Relaxed crystal structures

PtSi (Pnma), relaxed in PBE:
{"group": "Pnma", "cell": {"a": 5.66, "b": 3.631, "c": 5.991}, "sites": [["Pt", "4c", 0.0058, 0.25, 0.1939], ["Si", "4c", 0.3214, 0.25, 0.9169]]}

Ta2Si (I4/mcm), relaxed in PBE:
{"group": "I4/mcm", "cell": {"a": 6.193, "c": 5.082}, "sites": [["Ta", "8h", 0.1633, 0.6633, 0], ["Si", "4a", 0, 0, 0.25]]}

Ta5Si3 (I4/mcm), relaxed in PBE:
{"group": "I4/mcm", "cell": {"a": 6.555, "c": 11.937}, "sites": [["Ta", "4c", 0, 0, 0], ["Ta", "16l", 0.1647, 0.6647, 0.1503], ["Si", "4a", 0, 0, 0.25], ["Si", "8h", 0.3698, 0.8698, 0]]}

Ta5Si2B (Ima2), relaxed in PBE:
{"group": "Ima2", "cell": {"a": 11.786, "b": 6.404, "c": 6.389}, "sites": [["Ta", "4b", 0.25, 0.0081, 0.995], ["Ta", "8c", 0.3977, 0.6573, 0.1662], ["Ta", "8c", 0.3927, 0.3245, 0.8318], ["Si", "4a", 0, 0, 0.0061], ["Si", "4b", 0.25, 0.8778, 0.3761], ["B", "4b", 0.25, 0.1262, 0.6242]]}

Ta4NbSi2B (Ima2), relaxed in PBE:
{"group": "Ima2", "cell": {"a": 11.789, "b": 6.408, "c": 6.396}, "sites": [["Nb", "4b", 0.25, 0.0076, 0.995], ["Ta", "8c", 0.398, 0.6568, 0.166], ["Ta", "8c", 0.3924, 0.3237, 0.8315], ["Si", "4a", 0, 0, 0.0064], ["Si", "4b", 0.25, 0.8775, 0.3758], ["B", "4b", 0.25, 0.1255, 0.623]]}

W5Si3 (I4/mcm), relaxed in PBE:
{"group": "I4/mcm", "cell": {"a": 9.671, "c": 4.975}, "sites": [["W", "4b", 0, 0.5, 0.25], ["W", "16k", 0.0752, 0.224, 0], ["Si", "4a", 0, 0, 0.25], ["Si", "8h", 0.168, 0.668, 0]]}

Ta4NbSi2B (Cc), relaxed in PBE:
{"group": "Ia", "cell": {"a": 11.791, "b": 6.413, "c": 6.394, "beta": 90.07}, "sites": [["Ta", "4a", 0.25, 0.008, 0.995], ["Nb", "4a", 0.3969, 0.6586, 0.1675], ["Ta", "4a", 0.1026, 0.6576, 0.1665], ["Ta", "4a", 0.3927, 0.3243, 0.8321], ["Ta", "4a", 0.1072, 0.3245, 0.8316], ["Si", "4a", 0.0002, -0.0004, 0.006], ["Si", "4a", 0.2502, 0.8784, 0.3771], ["B", "4a", 0.2495, 0.1274, 0.6238]]}
